Relaxed crystal structures

Cd4TeSe3 (Pmm2), relaxed in r2SCAN:
{"group": "Pmm2", "cell": {"a": 4.416, "b": 8.833, "c": 6.223}, "sites": [["Cd", "1a", 0, 0, 0], ["Cd", "1b", 0, 0.5, 0.0369], ["Cd", "2h", 0.5, 0.2616, 0.5368], ["Te", "1c", 0.5, 0, 0.2783], ["Se", "1d", 0.5, 0.5, 0.2773], ["Se", "2g", 0, 0.2584, 0.778]]}

Ag2GeTeS2 (Imm2), relaxed in r2SCAN:
{"group": "Imm2", "cell": {"a": 4.136, "b": 12.014, "c": 6.104}, "sites": [["Ag", "4d", 0, 0.3205, 0], ["Ge", "2a", 0, 0, 0.0782], ["Te", "2b", 0, 0.5, 0.3021], ["S", "4d", 0, 0.1571, 0.2634]]}

Ag2GeTeS2 (Cc), relaxed in r2SCAN:
{"group": "Cc", "cell": {"a": 6.826, "b": 13.055, "c": 6.56, "beta": 93.39}, "sites": [["Ge", "4a", 0, 0.073, 0], ["Ag", "4a", -0.0954, 0.351, -0.1086], ["Ag", "4a", 0.0207, 0.7742, 0.0317], ["Te", "4a", 0.373, 0.0715, 0.0078], ["S", "4a", 0.3635, 0.437, 0.1709], ["S", "4a", 0.3837, 0.7132, 0.1401]]}

Ag2GeTeS2 (Cc), relaxed in r2SCAN:
{"group": "Cc", "cell": {"a": 7.009, "b": 12.574, "c": 7.162, "beta": 106.36}, "sites": [["Ge", "4a", 0, 0.0903, 0], ["Ag", "4a", -0.0806, 0.4096, -0.0515], ["Ag", "4a", -0.0054, 0.7413, -0.035], ["S", "4a", 0.3267, 0.0836, 0.0804], ["Te", "4a", 0.3468, 0.4189, 0.1166], ["S", "4a", 0.3701, 0.7325, 0.0967]]}

RbDyHgTe3 (Cmcm), relaxed in r2SCAN:
{"group": "Cmcm", "cell": {"a": 4.49, "b": 16.364, "c": 11.785}, "sites": [["Rb", "4c", 0, 0.2462, 0.25], ["Dy", "4a", 0, 0, 0], ["Hg", "4c", 0, 0.542, 0.25], ["Te", "4c", 0, 0.9303, 0.25], ["Te", "8f", 0, 0.3721, 0.5457]]}

Cd4TeSe3 (I-42m), relaxed in r2SCAN:
{"group": "I-42m", "cell": {"a": 6.244, "c": 12.455}, "sites": [["Te", "2a", 0, 0, 0], ["Se", "2b", 0, 0, 0.5], ["Se", "4d", 0, 0.5, 0.25], ["Cd", "8i", 0.261, 0.261, 0.1295]]}
